Relaxed structures from a DFT study of SiH2SiH2 adsorbed on Mo(111)

They can include metastable forms and reference structures, such as a clean host or a free molecule. Learned potentials proposed many of the starting structures, and made any amorphous part.

A slab (H4Mo84Si2), relaxed in rev-vdW-DF2 with the first 42 atoms held:
90
Lattice="11.7814 0 0 -5.8907 10.203 0 0 0 25" pbc="T T F"
Mo 9.257 0.486 6
Mo 1.683 1.943 6
Mo 5.891 3.401 6
Mo -1.683 4.859 6
Mo 2.525 6.316 6
Mo 6.732 7.774 6
Mo -0.841 9.231 6
Mo 6.732 0.972 6.909
Mo -0.841 2.429 6.909
Mo 3.366 3.887 6.909
Mo 7.574 5.344 6.909
Mo 0 6.802 6.909
Mo 4.208 8.26 6.909
Mo -3.366 9.717 6.909
Mo 0 0 7.818
Mo 4.208 1.458 7.818
Mo 8.415 2.915 7.818
Mo 0.842 4.373 7.818
Mo 5.049 5.83 7.818
Mo -2.525 7.288 7.818
Mo 1.683 8.745 7.818
Mo 9.257 0.486 8.727
Mo 1.683 1.943 8.727
Mo 5.891 3.401 8.727
Mo -1.683 4.859 8.727
Mo 2.525 6.316 8.727
Mo 6.732 7.774 8.727
Mo -0.841 9.231 8.727
Mo 6.732 0.972 9.636
Mo -0.841 2.429 9.636
Mo 3.366 3.887 9.636
Mo 7.574 5.344 9.636
Mo 0 6.802 9.636
Mo 4.208 8.26 9.636
Mo -3.366 9.717 9.636
Mo 0 0 10.545
Mo 4.208 1.458 10.545
Mo 8.415 2.915 10.545
Mo 0.842 4.373 10.545
Mo 5.049 5.83 10.545
Mo -2.525 7.288 10.545
Mo 1.683 8.745 10.545
Mo 9.256 0.482 11.465
Mo 1.681 1.944 11.467
Mo 5.886 3.397 11.468
Mo -1.682 4.857 11.466
Mo 2.522 6.318 11.467
Mo 6.735 7.774 11.465
Mo -0.844 9.233 11.466
Mo 6.733 0.96 12.35
Mo 3.356 3.884 12.349
Mo -0.845 2.432 12.397
Mo 7.571 5.338 12.391
Mo 0.002 6.799 12.395
Mo 4.207 8.254 12.398
Mo -3.362 9.717 12.405
Mo 4.209 1.465 13.308
Mo 8.402 2.899 13.289
Mo 0.85 4.37 13.304
Mo 5.035 5.821 13.289
Mo -2.533 7.283 13.296
Mo 1.676 8.759 13.305
Mo 5.886 10.202 13.297
Mo 5.892 3.406 14.18
Mo 9.252 0.51 14.258
Mo 1.682 1.925 14.259
Mo -1.681 4.846 14.267
Mo 2.536 6.328 14.265
Mo 6.714 7.767 14.264
Mo -0.865 9.229 14.263
Mo -0.844 2.434 15.027
Mo 7.565 5.33 15.035
Mo 0.004 6.8 15.017
Mo 4.202 8.27 15.027
Mo -3.374 9.713 15.032
Mo 6.734 0.953 15.066
Mo 3.343 3.893 15.06
Mo -2.528 7.277 15.743
Mo 4.227 1.485 15.811
Mo 8.425 2.976 15.824
Mo 0.809 4.376 15.768
Mo 5.082 5.86 15.817
Mo 1.675 8.722 15.766
Mo 5.886 10.198 15.75
Si 6.353 2.043 17.345
Si 4.46 3.675 17.346
H 7.403 3.273 17.441
H 5.519 4.893 17.442
H 6.534 1.501 18.738
H 3.894 3.775 18.738

A slab (H4Mo84Si2), relaxed in rev-vdW-DF2 with the first 42 atoms held:
90
Lattice="11.7814 0 0 -5.8907 10.203 0 0 0 25" pbc="T T F"
Mo 9.257 0.486 6
Mo 1.683 1.943 6
Mo 5.891 3.401 6
Mo -1.683 4.859 6
Mo 2.525 6.316 6
Mo 6.732 7.774 6
Mo -0.841 9.231 6
Mo 6.732 0.972 6.909
Mo -0.841 2.429 6.909
Mo 3.366 3.887 6.909
Mo 7.574 5.344 6.909
Mo 0 6.802 6.909
Mo 4.208 8.26 6.909
Mo -3.366 9.717 6.909
Mo 0 0 7.818
Mo 4.208 1.458 7.818
Mo 8.415 2.915 7.818
Mo 0.842 4.373 7.818
Mo 5.049 5.83 7.818
Mo -2.525 7.288 7.818
Mo 1.683 8.745 7.818
Mo 9.257 0.486 8.727
Mo 1.683 1.943 8.727
Mo 5.891 3.401 8.727
Mo -1.683 4.859 8.727
Mo 2.525 6.316 8.727
Mo 6.732 7.774 8.727
Mo -0.841 9.231 8.727
Mo 6.732 0.972 9.636
Mo -0.841 2.429 9.636
Mo 3.366 3.887 9.636
Mo 7.574 5.344 9.636
Mo 0 6.802 9.636
Mo 4.208 8.26 9.636
Mo -3.366 9.717 9.636
Mo 0 0 10.545
Mo 4.208 1.458 10.545
Mo 8.415 2.915 10.545
Mo 0.842 4.373 10.545
Mo 5.049 5.83 10.545
Mo -2.525 7.288 10.545
Mo 1.683 8.745 10.545
Mo 5.891 3.4 11.444
Mo 9.254 0.478 11.475
Mo 1.682 1.945 11.468
Mo -1.682 4.858 11.466
Mo 2.521 6.318 11.469
Mo 6.735 7.778 11.466
Mo -0.838 9.229 11.47
Mo 6.725 0.968 12.352
Mo -0.843 2.429 12.404
Mo 3.363 3.881 12.392
Mo 7.574 5.342 12.391
Mo 0 6.802 12.396
Mo 4.198 8.257 12.395
Mo -3.37 9.712 12.398
Mo 4.224 1.452 13.289
Mo 8.401 2.898 13.275
Mo 0.842 4.368 13.306
Mo 5.041 5.835 13.277
Mo -2.537 7.282 13.302
Mo 1.671 8.757 13.319
Mo 5.888 10.199 13.302
Mo 5.898 3.405 14.13
Mo 9.255 0.507 14.237
Mo 1.698 1.927 14.263
Mo -1.693 4.85 14.259
Mo 2.53 6.324 14.268
Mo 6.699 7.764 14.267
Mo -0.879 9.244 14.26
Mo -0.835 2.426 15.031
Mo 3.34 3.889 15.041
Mo 7.576 5.378 15.047
Mo -0.005 6.802 15.018
Mo 4.191 8.267 15.032
Mo -3.383 9.707 15.03
Mo 6.741 0.948 15.117
Mo 4.161 1.505 15.832
Mo 8.383 2.974 15.839
Mo 0.83 4.386 15.761
Mo 5.012 5.814 15.822
Mo -2.529 7.283 15.761
Mo 1.669 8.711 15.786
Mo 5.888 10.193 15.754
Si 5.91 3.412 16.61
H 6.938 0.205 16.85
H 8.932 1.813 17.217
H 4.82 2.426 17.394
H 5.34 4.727 17.419
Si 7.386 1.647 17.832
